Relaxed structures from a DFT study of an adlayer of atomic Ti on Si/Ti-terminated Ti5Si3(0001)

They can include metastable forms and reference structures, such as a clean host or a free molecule. Learned potentials proposed many of the starting structures, and made any amorphous part.

A slab (36 Si and 55 Ti atoms, net moment 5.5 μB), relaxed in rev-vdW-DF2 with the first 48 atoms held:
91
Lattice="12.894 0 0 -6.447 11.1665 0 0 0 25" pbc="T T F"
Si 6.447 0.807 6
Si 2.525 1.458 6
Si 10.369 1.458 6
Ti 0 1.858 6
Ti 4.838 2.793 6
Ti 8.056 2.793 6
Si 0 4.529 6
Si 3.922 5.18 6
Si 8.972 5.18 6
Ti 6.447 5.58 6
Ti -1.609 6.515 6
Ti 1.609 6.515 6
Si 6.447 8.251 6
Si -2.525 8.902 6
Si 2.525 8.902 6
Ti 0 9.303 6
Ti -4.838 10.237 6
Ti 4.838 10.237 6
Ti 4.298 0 7.276
Ti 8.596 0 7.276
Ti -2.149 3.722 7.276
Ti 2.149 3.722 7.276
Ti -4.298 7.444 7.276
Ti 4.298 7.444 7.276
Ti 1.609 0.929 8.552
Ti 11.285 0.929 8.552
Ti 6.447 1.864 8.552
Si 3.922 2.264 8.552
Si 8.972 2.264 8.552
Si 0 2.915 8.552
Ti 4.838 4.651 8.552
Ti 8.056 4.651 8.552
Ti 0 5.586 8.552
Si -2.525 5.987 8.552
Si 2.525 5.987 8.552
Si 6.447 6.637 8.552
Ti -1.609 8.373 8.552
Ti 1.609 8.373 8.552
Ti 6.447 9.308 8.552
Si -3.922 9.709 8.552
Si 3.922 9.709 8.552
Si 0 10.36 8.552
Ti 4.298 0 9.829
Ti 8.596 0 9.829
Ti -2.149 3.722 9.829
Ti 2.149 3.722 9.829
Ti -4.298 7.444 9.829
Ti 4.298 7.444 9.829
Si 6.433 0.794 11.071
Si 2.563 1.475 11.1
Si 10.365 1.477 11.071
Ti 0.013 1.823 11.082
Ti 4.861 2.822 11.083
Ti 8.051 2.803 11.107
Si -0.004 4.487 11.1
Si 3.887 5.205 11.1
Si 9.003 5.199 11.099
Ti 6.446 5.547 11.082
Ti -1.58 6.531 11.082
Ti 1.571 6.521 11.082
Si 6.448 8.215 11.099
Si -2.558 8.92 11.099
Si 2.543 8.896 11.07
Ti -0.006 9.292 11.108
Ti 4.849 10.237 11.109
Ti -4.866 10.255 11.081
Ti 8.596 -0.001 12.396
Ti 4.31 0.001 12.54
Ti 2.149 3.721 12.541
Ti 10.74 3.71 12.54
Ti -4.298 7.443 12.545
Ti 4.291 7.455 12.54
Ti 1.625 0.932 13.475
Ti 11.261 0.937 13.468
Ti 6.452 1.84 13.468
Ti 4.826 4.662 13.475
Ti 8.035 4.656 13.465
Ti -0.004 5.568 13.476
Ti -1.603 8.351 13.464
Ti 1.628 8.39 13.467
Ti 6.463 9.323 13.465
Si 3.953 2.28 13.67
Si 8.954 2.272 13.737
Si -0.002 2.879 13.669
Si -2.503 5.992 13.67
Si 2.496 6.006 13.668
Si 6.441 6.615 13.671
Si -3.938 9.723 13.668
Si 3.939 9.72 13.737
Si 0.002 10.34 13.736
Ti 8.596 0 14.887

A slab (36 Si and 55 Ti atoms, net moment 4.1 μB), relaxed in rev-vdW-DF2 with the first 48 atoms held:
91
Lattice="12.894 0 0 -6.447 11.1665 0 0 0 25" pbc="T T F"
Si 6.447 0.807 6
Si 2.525 1.458 6
Si 10.369 1.458 6
Ti 0 1.858 6
Ti 4.838 2.793 6
Ti 8.056 2.793 6
Si 0 4.529 6
Si 3.922 5.18 6
Si 8.972 5.18 6
Ti 6.447 5.58 6
Ti -1.609 6.515 6
Ti 1.609 6.515 6
Si 6.447 8.251 6
Si -2.525 8.902 6
Si 2.525 8.902 6
Ti 0 9.303 6
Ti -4.838 10.237 6
Ti 4.838 10.237 6
Ti 4.298 0 7.276
Ti 8.596 0 7.276
Ti -2.149 3.722 7.276
Ti 2.149 3.722 7.276
Ti -4.298 7.444 7.276
Ti 4.298 7.444 7.276
Ti 1.609 0.929 8.552
Ti 11.285 0.929 8.552
Ti 6.447 1.864 8.552
Si 3.922 2.264 8.552
Si 8.972 2.264 8.552
Si 0 2.915 8.552
Ti 4.838 4.651 8.552
Ti 8.056 4.651 8.552
Ti 0 5.586 8.552
Si -2.525 5.987 8.552
Si 2.525 5.987 8.552
Si 6.447 6.637 8.552
Ti -1.609 8.373 8.552
Ti 1.609 8.373 8.552
Ti 6.447 9.308 8.552
Si -3.922 9.709 8.552
Si 3.922 9.709 8.552
Si 0 10.36 8.552
Ti 4.298 0 9.829
Ti 8.596 0 9.829
Ti -2.149 3.722 9.829
Ti 2.149 3.722 9.829
Ti -4.298 7.444 9.829
Ti 4.298 7.444 9.829
Ti -4.859 10.25 11.043
Ti 4.858 10.25 11.045
Si 6.447 0.776 11.094
Si 2.556 1.476 11.077
Si 10.337 1.477 11.076
Ti 0 1.835 11.061
Ti 4.861 2.811 11.077
Ti 8.032 2.811 11.075
Si 0 4.506 11.088
Si 3.884 5.199 11.107
Si 9.008 5.198 11.106
Ti 6.446 5.55 11.082
Ti -1.578 6.537 11.083
Ti 1.577 6.538 11.081
Si 6.447 8.219 11.096
Si -2.552 8.918 11.1
Si 2.551 8.918 11.099
Ti 0 9.27 11.086
Ti 2.144 11.147 12.545
Ti -2.143 11.15 12.544
Ti -2.101 3.716 12.553
Ti 2.1 3.713 12.553
Ti -4.288 7.459 12.551
Ti 4.288 7.463 12.552
Ti 1.585 0.894 13.422
Ti 11.306 0.897 13.42
Ti 6.448 9.408 13.442
Ti 6.447 1.859 13.465
Ti 4.828 4.662 13.471
Ti 8.065 4.662 13.472
Ti 0 5.567 13.468
Ti -1.614 8.374 13.467
Ti 1.615 8.374 13.467
Si 8.94 2.286 13.649
Si 3.954 2.287 13.652
Si -2.495 5.998 13.671
Si 2.496 5.997 13.667
Si 6.447 6.609 13.664
Si -3.941 9.725 13.725
Si 3.945 9.727 13.731
Si 0 10.321 13.691
Si -0.001 2.83 13.809
Ti -0.007 0.194 15.342

A slab (36 Si and 58 Ti atoms, net moment 7.3 μB), relaxed in rev-vdW-DF2 with the first 48 atoms held:
94
Lattice="12.894 0 0 -6.447 11.1665 0 0 0 25" pbc="T T F"
Si 6.447 0.807 6
Si 2.525 1.458 6
Si 10.369 1.458 6
Ti 0 1.858 6
Ti 4.838 2.793 6
Ti 8.056 2.793 6
Si 0 4.529 6
Si 3.922 5.18 6
Si 8.972 5.18 6
Ti 6.447 5.58 6
Ti -1.609 6.515 6
Ti 1.609 6.515 6
Si 6.447 8.251 6
Si -2.525 8.902 6
Si 2.525 8.902 6
Ti 0 9.303 6
Ti -4.838 10.237 6
Ti 4.838 10.237 6
Ti 4.298 0 7.276
Ti 8.596 0 7.276
Ti -2.149 3.722 7.276
Ti 2.149 3.722 7.276
Ti -4.298 7.444 7.276
Ti 4.298 7.444 7.276
Ti 1.609 0.929 8.552
Ti 11.285 0.929 8.552
Ti 6.447 1.864 8.552
Si 3.922 2.264 8.552
Si 8.972 2.264 8.552
Si 0 2.915 8.552
Ti 4.838 4.651 8.552
Ti 8.056 4.651 8.552
Ti 0 5.586 8.552
Si -2.525 5.987 8.552
Si 2.525 5.987 8.552
Si 6.447 6.637 8.552
Ti -1.609 8.373 8.552
Ti 1.609 8.373 8.552
Ti 6.447 9.308 8.552
Si -3.922 9.709 8.552
Si 3.922 9.709 8.552
Si 0 10.36 8.552
Ti 4.298 0 9.829
Ti 8.596 0 9.829
Ti -2.149 3.722 9.829
Ti 2.149 3.722 9.829
Ti -4.298 7.444 9.829
Ti 4.298 7.444 9.829
Si 6.463 0.777 11.081
Si 2.528 1.472 11.062
Si 10.326 1.482 11.125
Ti -0.017 1.858 11.117
Ti 4.857 2.791 11.113
Ti 8.031 2.808 11.08
Si -0.009 4.513 11.086
Si 3.923 5.179 11.056
Si 9.005 5.18 11.08
Ti 6.459 5.565 11.113
Ti -1.594 6.527 11.12
Ti 1.61 6.515 11.122
Si 6.436 8.242 11.062
Si -2.548 8.915 11.072
Si 2.534 8.918 11.086
Ti -0.003 9.283 11.121
Ti -4.871 10.257 11.097
Ti 4.83 10.252 11.117
Ti 4.29 0.012 12.402
Ti 2.167 3.734 12.414
Ti 4.297 7.423 12.414
Ti 8.581 7.445 12.402
Ti -2.133 3.747 12.544
Ti 2.136 11.14 12.544
Ti 11.338 0.898 13.465
Ti 1.638 0.971 13.488
Ti 6.465 1.873 13.454
Ti 8.058 4.631 13.454
Ti 4.813 4.666 13.477
Ti 0.008 5.617 13.459
Ti -1.68 8.414 13.512
Ti 1.586 8.351 13.459
Ti 6.425 9.262 13.488
Si 8.987 2.255 13.637
Si -3.963 9.732 13.7
Si 3.948 2.259 13.758
Si 0.006 2.939 13.752
Si -2.537 5.998 13.759
Si 2.532 5.983 13.799
Si 6.465 6.618 13.758
Si 3.905 9.692 13.752
Si -0.016 10.364 13.759
Ti 2.184 3.68 14.9
Ti 4.352 7.435 14.9
Ti -4.285 7.514 14.893
Ti -2.202 11.121 14.892

A slab (36 Si and 58 Ti atoms, net moment 7.6 μB), relaxed in rev-vdW-DF2 with the first 48 atoms held:
94
Lattice="12.894 0 0 -6.447 11.1665 0 0 0 25" pbc="T T F"
Si 6.447 0.807 6
Si 2.525 1.458 6
Si 10.369 1.458 6
Ti 0 1.858 6
Ti 4.838 2.793 6
Ti 8.056 2.793 6
Si 0 4.529 6
Si 3.922 5.18 6
Si 8.972 5.18 6
Ti 6.447 5.58 6
Ti -1.609 6.515 6
Ti 1.609 6.515 6
Si 6.447 8.251 6
Si -2.525 8.902 6
Si 2.525 8.902 6
Ti 0 9.303 6
Ti -4.838 10.237 6
Ti 4.838 10.237 6
Ti 4.298 0 7.276
Ti 8.596 0 7.276
Ti -2.149 3.722 7.276
Ti 2.149 3.722 7.276
Ti -4.298 7.444 7.276
Ti 4.298 7.444 7.276
Ti 1.609 0.929 8.552
Ti 11.285 0.929 8.552
Ti 6.447 1.864 8.552
Si 3.922 2.264 8.552
Si 8.972 2.264 8.552
Si 0 2.915 8.552
Ti 4.838 4.651 8.552
Ti 8.056 4.651 8.552
Ti 0 5.586 8.552
Si -2.525 5.987 8.552
Si 2.525 5.987 8.552
Si 6.447 6.637 8.552
Ti -1.609 8.373 8.552
Ti 1.609 8.373 8.552
Ti 6.447 9.308 8.552
Si -3.922 9.709 8.552
Si 3.922 9.709 8.552
Si 0 10.36 8.552
Ti 4.298 0 9.829
Ti 8.596 0 9.829
Ti -2.149 3.722 9.829
Ti 2.149 3.722 9.829
Ti -4.298 7.444 9.829
Ti 4.298 7.444 9.829
Si 6.426 0.793 11.084
Si 2.547 1.446 11.083
Si 10.362 1.466 11.062
Ti 0.006 1.843 11.112
Ti 4.833 2.801 11.117
Ti 8.04 2.796 11.112
Si -0.004 4.519 11.062
Si 3.9 5.204 11.089
Si 8.982 5.181 11.062
Ti 6.442 5.558 11.112
Ti -1.598 6.528 11.112
Ti 1.592 6.531 11.112
Si 6.437 8.22 11.09
Si -2.527 8.927 11.082
Si 2.556 8.909 11.089
Ti 0.01 9.303 11.116
Ti -4.843 10.229 11.117
Ti 4.859 10.244 11.113
Ti 8.595 0.021 12.405
Ti -2.149 3.722 12.412
Ti 2.131 3.71 12.404
Ti -4.278 7.436 12.404
Ti 4.297 -0.001 12.547
Ti 4.297 7.444 12.532
Ti 1.583 0.909 13.459
Ti 11.232 0.945 13.491
Ti 6.443 1.897 13.459
Ti 4.822 4.633 13.479
Ti 8.097 4.69 13.492
Ti 0.011 5.532 13.491
Ti -1.578 8.361 13.456
Ti 1.601 8.396 13.48
Ti 6.47 9.304 13.481
Si 2.526 5.994 13.722
Si 6.439 6.636 13.719
Si 3.928 9.704 13.722
Si 3.898 2.255 13.757
Si 8.962 2.286 13.762
Si -0.014 2.896 13.761
Si -2.501 5.985 13.761
Si -3.903 9.692 13.758
Si 0.004 10.386 13.755
Ti 8.648 0.011 14.889
Ti -2.149 3.724 14.915
Ti 2.112 3.761 14.889
Ti 8.578 7.392 14.889

A slab (36 Si and 60 Ti atoms, net moment 7.3 μB), relaxed in rev-vdW-DF2 with the first 48 atoms held:
96
Lattice="12.894 0 0 -6.447 11.1665 0 0 0 25" pbc="T T F"
Si 6.447 0.807 6
Si 2.525 1.458 6
Si 10.369 1.458 6
Ti 0 1.858 6
Ti 4.838 2.793 6
Ti 8.056 2.793 6
Si 0 4.529 6
Si 3.922 5.18 6
Si 8.972 5.18 6
Ti 6.447 5.58 6
Ti -1.609 6.515 6
Ti 1.609 6.515 6
Si 6.447 8.251 6
Si -2.525 8.902 6
Si 2.525 8.902 6
Ti 0 9.303 6
Ti -4.838 10.237 6
Ti 4.838 10.237 6
Ti 4.298 0 7.276
Ti 8.596 0 7.276
Ti -2.149 3.722 7.276
Ti 2.149 3.722 7.276
Ti -4.298 7.444 7.276
Ti 4.298 7.444 7.276
Ti 1.609 0.929 8.552
Ti 11.285 0.929 8.552
Ti 6.447 1.864 8.552
Si 3.922 2.264 8.552
Si 8.972 2.264 8.552
Si 0 2.915 8.552
Ti 4.838 4.651 8.552
Ti 8.056 4.651 8.552
Ti 0 5.586 8.552
Si -2.525 5.987 8.552
Si 2.525 5.987 8.552
Si 6.447 6.637 8.552
Ti -1.609 8.373 8.552
Ti 1.609 8.373 8.552
Ti 6.447 9.308 8.552
Si -3.922 9.709 8.552
Si 3.922 9.709 8.552
Si 0 10.36 8.552
Ti 4.298 0 9.829
Ti 8.596 0 9.829
Ti -2.149 3.722 9.829
Ti 2.149 3.722 9.829
Ti -4.298 7.444 9.829
Ti 4.298 7.444 9.829
Si 6.447 0.792 11.072
Si 2.537 1.464 11.072
Si 10.357 1.465 11.072
Ti 0 1.847 11.119
Ti 4.848 2.798 11.119
Ti 8.046 2.799 11.119
Si 0 4.515 11.072
Si 3.91 5.187 11.072
Si 8.984 5.187 11.072
Ti 6.447 5.569 11.119
Ti -1.599 6.521 11.119
Ti 1.599 6.521 11.119
Si 6.447 8.237 11.072
Si -2.537 8.909 11.072
Si 2.537 8.909 11.072
Ti 0.001 9.291 11.119
Ti -4.848 10.243 11.119
Ti 4.848 10.243 11.119
Ti 4.299 -0.001 12.421
Ti 8.596 -0.001 12.421
Ti -2.149 3.722 12.421
Ti 2.149 3.721 12.422
Ti -4.297 7.444 12.421
Ti 4.299 7.444 12.421
Ti 1.629 0.94 13.482
Ti 11.267 0.939 13.48
Ti 6.447 1.84 13.482
Ti 4.82 4.661 13.48
Ti 8.076 4.663 13.482
Ti 0 5.563 13.482
Ti -1.627 8.383 13.48
Ti 1.629 8.385 13.482
Ti 6.447 9.285 13.482
Si 3.919 2.262 13.768
Si 8.977 2.261 13.768
Si 0 2.918 13.767
Si -2.528 5.985 13.768
Si 2.53 5.984 13.768
Si 6.447 6.641 13.767
Si -3.917 9.706 13.768
Si 3.919 9.707 13.767
Si 0 10.363 13.767
Ti 4.299 0 14.917
Ti -2.149 3.723 14.917
Ti 2.148 3.721 14.917
Ti 4.299 7.445 14.917
Ti 8.595 7.443 14.917
Ti 2.148 11.165 14.917

A slab (36 Si and 60 Ti atoms, net moment 6.7 μB), relaxed in rev-vdW-DF2 with the first 48 atoms held:
96
Lattice="12.894 0 0 -6.447 11.1665 0 0 0 25" pbc="T T F"
Si 6.447 0.807 6
Si 2.525 1.458 6
Si 10.369 1.458 6
Ti 0 1.858 6
Ti 4.838 2.793 6
Ti 8.056 2.793 6
Si 0 4.529 6
Si 3.922 5.18 6
Si 8.972 5.18 6
Ti 6.447 5.58 6
Ti -1.609 6.515 6
Ti 1.609 6.515 6
Si 6.447 8.251 6
Si -2.525 8.902 6
Si 2.525 8.902 6
Ti 0 9.303 6
Ti -4.838 10.237 6
Ti 4.838 10.237 6
Ti 4.298 0 7.276
Ti 8.596 0 7.276
Ti -2.149 3.722 7.276
Ti 2.149 3.722 7.276
Ti -4.298 7.444 7.276
Ti 4.298 7.444 7.276
Ti 1.609 0.929 8.552
Ti 11.285 0.929 8.552
Ti 6.447 1.864 8.552
Si 3.922 2.264 8.552
Si 8.972 2.264 8.552
Si 0 2.915 8.552
Ti 4.838 4.651 8.552
Ti 8.056 4.651 8.552
Ti 0 5.586 8.552
Si -2.525 5.987 8.552
Si 2.525 5.987 8.552
Si 6.447 6.637 8.552
Ti -1.609 8.373 8.552
Ti 1.609 8.373 8.552
Ti 6.447 9.308 8.552
Si -3.922 9.709 8.552
Si 3.922 9.709 8.552
Si 0 10.36 8.552
Ti 4.298 0 9.829
Ti 8.596 0 9.829
Ti -2.149 3.722 9.829
Ti 2.149 3.722 9.829
Ti -4.298 7.444 9.829
Ti 4.298 7.444 9.829
Ti -4.888 10.268 11.028
Si 6.453 0.797 11.052
Si 2.547 1.475 11.069
Si 10.357 1.484 11.128
Ti -0.001 1.856 11.096
Ti 4.862 2.803 11.109
Ti 8.058 2.794 11.12
Si -0.017 4.509 11.115
Si 3.926 5.185 11.056
Si 8.994 5.173 11.077
Ti 6.455 5.571 11.118
Ti -1.61 6.527 11.139
Ti 1.604 6.506 11.14
Si 6.437 8.236 11.066
Si -2.565 8.922 11.091
Si 2.526 8.897 11.085
Ti -0.015 9.287 11.136
Ti 4.833 10.248 11.103
Ti 4.326 0.021 12.401
Ti 2.178 3.754 12.424
Ti 4.284 7.422 12.436
Ti 8.57 7.418 12.403
Ti 2.12 11.142 12.422
Ti -2.162 3.767 12.569
Ti 8.021 4.615 13.45
Ti 1.614 0.933 13.504
Ti 11.379 0.869 13.497
Ti 6.479 1.835 13.474
Ti 4.805 4.67 13.484
Ti -0.013 5.628 13.49
Ti -1.678 8.396 13.506
Ti 1.614 8.389 13.508
Ti 6.452 9.322 13.501
Si -3.933 9.724 13.505
Si 9.016 2.234 13.734
Si 3.957 2.259 13.707
Si 0.003 2.96 13.713
Si 6.452 6.633 13.746
Si 3.898 9.697 13.747
Si -2.574 6.021 13.828
Si 2.523 5.984 13.87
Si -0.061 10.359 13.861
Ti 2.183 3.6 14.92
Ti 4.36 7.484 14.942
Ti 2.128 11.147 14.911
Ti -4.388 7.724 14.953
Ti -2.429 11.136 14.955
Ti -5.221 10.475 15.58

A slab (36 Si and 64 Ti atoms, net moment 6.3 μB), relaxed in rev-vdW-DF2 with the first 48 atoms held:
100
Lattice="12.894 0 0 -6.447 11.1665 0 0 0 25" pbc="T T F"
Si 6.447 0.807 6
Si 2.525 1.458 6
Si 10.369 1.458 6
Ti 0 1.858 6
Ti 4.838 2.793 6
Ti 8.056 2.793 6
Si 0 4.529 6
Si 3.922 5.18 6
Si 8.972 5.18 6
Ti 6.447 5.58 6
Ti -1.609 6.515 6
Ti 1.609 6.515 6
Si 6.447 8.251 6
Si -2.525 8.902 6
Si 2.525 8.902 6
Ti 0 9.303 6
Ti -4.838 10.237 6
Ti 4.838 10.237 6
Ti 4.298 0 7.276
Ti 8.596 0 7.276
Ti -2.149 3.722 7.276
Ti 2.149 3.722 7.276
Ti -4.298 7.444 7.276
Ti 4.298 7.444 7.276
Ti 1.609 0.929 8.552
Ti 11.285 0.929 8.552
Ti 6.447 1.864 8.552
Si 3.922 2.264 8.552
Si 8.972 2.264 8.552
Si 0 2.915 8.552
Ti 4.838 4.651 8.552
Ti 8.056 4.651 8.552
Ti 0 5.586 8.552
Si -2.525 5.987 8.552
Si 2.525 5.987 8.552
Si 6.447 6.637 8.552
Ti -1.609 8.373 8.552
Ti 1.609 8.373 8.552
Ti 6.447 9.308 8.552
Si -3.922 9.709 8.552
Si 3.922 9.709 8.552
Si 0 10.36 8.552
Ti 4.298 0 9.829
Ti 8.596 0 9.829
Ti -2.149 3.722 9.829
Ti 2.149 3.722 9.829
Ti -4.298 7.444 9.829
Ti 4.298 7.444 9.829
Si 8.973 5.18 11.042
Si 6.445 0.807 11.062
Si 2.531 1.461 11.107
Si 10.349 1.471 11.097
Ti -0.003 1.84 11.062
Ti 8.045 2.798 11.113
Si 0.002 4.514 11.108
Si 3.921 5.178 11.062
Ti 6.446 5.568 11.113
Si 6.448 8.228 11.097
Si -2.537 8.912 11.108
Si 2.54 8.911 11.091
Ti -4.855 10.244 11.062
Ti 4.857 10.248 11.064
Ti 4.821 2.784 11.174
Ti -1.605 6.518 11.152
Ti 1.609 6.516 11.152
Ti 0.001 9.303 11.152
Ti 4.331 0.02 12.424
Ti 8.564 0.004 12.42
Ti 2.183 3.74 12.424
Ti 10.715 3.763 12.43
Ti 4.285 7.415 12.419
Ti 8.616 7.398 12.43
Ti 6.432 1.846 13.483
Ti 4.817 4.646 13.482
Ti 8.06 4.654 13.451
Ti -0.004 5.572 13.536
Ti -1.623 8.377 13.536
Ti 1.655 8.4 13.521
Ti 1.603 0.926 13.583
Ti 11.277 0.933 13.568
Si -0.011 2.918 13.58
Ti 6.446 9.299 13.569
Si -3.925 9.698 13.581
Si 3.927 9.712 13.597
Si 8.953 2.27 13.689
Si 6.441 6.619 13.688
Si 3.882 2.241 13.921
Si 2.544 6.008 13.884
Si 0.027 10.365 13.885
Si -2.545 5.975 13.954
Ti 8.816 0.035 14.965
Ti 10.821 3.528 14.962
Ti 1.946 3.699 15.015
Ti 4.438 7.617 14.964
Ti 8.465 7.607 14.962
Ti -2.271 11.003 15.016
Ti 5.148 10.419 15.772
Ti 0.111 1.664 15.902
Ti -4.953 10.431 15.902
Ti 2.736 1.58 16.178

A slab (36 Si and 64 Ti atoms, net moment 5.8 μB), relaxed in rev-vdW-DF2 with the first 48 atoms held:
100
Lattice="12.894 0 0 -6.447 11.1665 0 0 0 25" pbc="T T F"
Si 6.447 0.807 6
Si 2.525 1.458 6
Si 10.369 1.458 6
Ti 0 1.858 6
Ti 4.838 2.793 6
Ti 8.056 2.793 6
Si 0 4.529 6
Si 3.922 5.18 6
Si 8.972 5.18 6
Ti 6.447 5.58 6
Ti -1.609 6.515 6
Ti 1.609 6.515 6
Si 6.447 8.251 6
Si -2.525 8.902 6
Si 2.525 8.902 6
Ti 0 9.303 6
Ti -4.838 10.237 6
Ti 4.838 10.237 6
Ti 4.298 0 7.276
Ti 8.596 0 7.276
Ti -2.149 3.722 7.276
Ti 2.149 3.722 7.276
Ti -4.298 7.444 7.276
Ti 4.298 7.444 7.276
Ti 1.609 0.929 8.552
Ti 11.285 0.929 8.552
Ti 6.447 1.864 8.552
Si 3.922 2.264 8.552
Si 8.972 2.264 8.552
Si 0 2.915 8.552
Ti 4.838 4.651 8.552
Ti 8.056 4.651 8.552
Ti 0 5.586 8.552
Si -2.525 5.987 8.552
Si 2.525 5.987 8.552
Si 6.447 6.637 8.552
Ti -1.609 8.373 8.552
Ti 1.609 8.373 8.552
Ti 6.447 9.308 8.552
Si -3.922 9.709 8.552
Si 3.922 9.709 8.552
Si 0 10.36 8.552
Ti 4.298 0 9.829
Ti 8.596 0 9.829
Ti -2.149 3.722 9.829
Ti 2.149 3.722 9.829
Ti -4.298 7.444 9.829
Ti 4.298 7.444 9.829
Si 6.446 0.789 11.117
Si 2.542 1.461 11.094
Si 10.365 1.46 11.066
Ti 0.006 1.846 11.128
Ti 4.852 2.803 11.067
Ti 8.05 2.797 11.123
Si -0.005 4.518 11.075
Si 3.91 5.187 11.095
Si 8.987 5.189 11.118
Ti 6.446 5.564 11.068
Ti -1.595 6.519 11.099
Ti 1.611 6.514 11.102
Si 6.453 8.234 11.094
Si -2.518 8.898 11.065
Si 2.531 8.912 11.075
Ti 0.003 9.289 11.099
Ti -4.831 10.234 11.149
Ti 4.851 10.238 11.128
Ti 8.622 0.013 12.436
Ti 2.119 3.727 12.387
Ti 10.746 3.693 12.436
Ti -4.272 7.474 12.434
Ti 4.279 7.469 12.388
Ti -2.162 11.13 12.434
Ti 1.611 0.906 13.5
Ti 11.261 0.943 13.49
Ti 0.055 5.6 13.541
Ti -1.543 8.335 13.485
Ti 1.625 8.32 13.542
Ti 6.468 9.319 13.499
Ti 6.412 1.886 13.589
Si 3.877 2.264 13.591
Ti 4.878 4.629 13.573
Ti 8.019 4.67 13.589
Si 6.425 6.678 13.59
Si 2.626 5.928 13.739
Si -2.521 5.97 13.687
Si 0.016 10.365 13.687
Si 8.983 2.258 13.835
Si -0.001 2.908 13.782
Si 3.928 9.713 13.783
Si -3.876 9.682 13.918
Ti 4.408 0.169 14.954
Ti 2.179 3.687 15.028
Ti -2.147 3.798 14.953
Ti 8.505 7.265 14.954
Ti 4.343 7.436 15.028
Ti 2.084 11.127 14.953
Ti 1.288 6.699 15.716
Ti 4.966 2.933 15.814
Ti 6.391 5.404 15.815
Ti 3.763 5.273 16.178

A slab (36 Si and 64 Ti atoms, net moment 2.5 μB), relaxed in rev-vdW-DF2 with the first 48 atoms held:
100
Lattice="12.894 0 0 -6.447 11.1665 0 0 0 25" pbc="T T F"
Si 6.447 0.807 6
Si 2.525 1.458 6
Si 10.369 1.458 6
Ti 0 1.858 6
Ti 4.838 2.793 6
Ti 8.056 2.793 6
Si 0 4.529 6
Si 3.922 5.18 6
Si 8.972 5.18 6
Ti 6.447 5.58 6
Ti -1.609 6.515 6
Ti 1.609 6.515 6
Si 6.447 8.251 6
Si -2.525 8.902 6
Si 2.525 8.902 6
Ti 0 9.303 6
Ti -4.838 10.237 6
Ti 4.838 10.237 6
Ti 4.298 0 7.276
Ti 8.596 0 7.276
Ti -2.149 3.722 7.276
Ti 2.149 3.722 7.276
Ti -4.298 7.444 7.276
Ti 4.298 7.444 7.276
Ti 1.609 0.929 8.552
Ti 11.285 0.929 8.552
Ti 6.447 1.864 8.552
Si 3.922 2.264 8.552
Si 8.972 2.264 8.552
Si 0 2.915 8.552
Ti 4.838 4.651 8.552
Ti 8.056 4.651 8.552
Ti 0 5.586 8.552
Si -2.525 5.987 8.552
Si 2.525 5.987 8.552
Si 6.447 6.637 8.552
Ti -1.609 8.373 8.552
Ti 1.609 8.373 8.552
Ti 6.447 9.308 8.552
Si -3.922 9.709 8.552
Si 3.922 9.709 8.552
Si 0 10.36 8.552
Ti 4.298 0 9.829
Ti 8.596 0 9.829
Ti -2.149 3.722 9.829
Ti 2.149 3.722 9.829
Ti -4.298 7.444 9.829
Ti 4.298 7.444 9.829
Si -2.528 8.894 11.049
Si 6.447 0.768 11.128
Si 2.534 1.46 11.103
Si 10.36 1.471 11.123
Ti 0.001 1.863 11.053
Ti 4.839 2.784 11.104
Ti 8.042 2.792 11.101
Si -0.008 4.526 11.095
Si 3.916 5.187 11.089
Si 8.959 5.186 11.067
Ti 6.441 5.558 11.081
Ti -1.622 6.51 11.149
Ti 1.603 6.519 11.127
Si 6.451 8.221 11.058
Si 2.534 8.9 11.052
Ti 0.003 9.269 11.115
Ti -4.835 10.233 11.104
Ti 4.857 10.246 11.108
Ti 2.163 3.747 12.378
Ti 10.708 3.77 12.421
Ti 4.278 7.478 12.437
Ti -2.179 11.105 12.421
Ti 2.211 11.113 12.443
Ti -4.275 7.47 12.451
Ti 1.461 0.941 13.503
Ti 8.032 4.62 13.485
Ti -0.017 5.645 13.489
Ti -1.668 8.399 13.478
Ti 1.7 8.399 13.5
Ti 6.476 9.205 13.476
Ti 11.356 0.973 13.613
Ti 6.367 1.872 13.586
Si 0.007 3.032 13.593
Ti 4.82 4.541 13.562
Si 6.426 6.566 13.629
Si 3.795 2.188 13.692
Si 8.971 2.246 13.684
Si 0.049 10.344 13.673
Si 2.547 5.974 13.771
Si -2.571 5.984 13.89
Si 3.99 9.723 13.963
Si -3.925 9.791 14.017
Ti 10.798 3.608 14.941
Ti 4.547 0.102 15.032
Ti 8.57 0.092 14.961
Ti 2.158 3.691 15.041
Ti 4.422 7.364 14.954
Ti 8.402 7.476 14.959
Ti 6.649 10.468 15.445
Ti 0.052 1.785 15.841
Ti 4.864 2.79 15.82
Ti 2.541 1.256 16.094
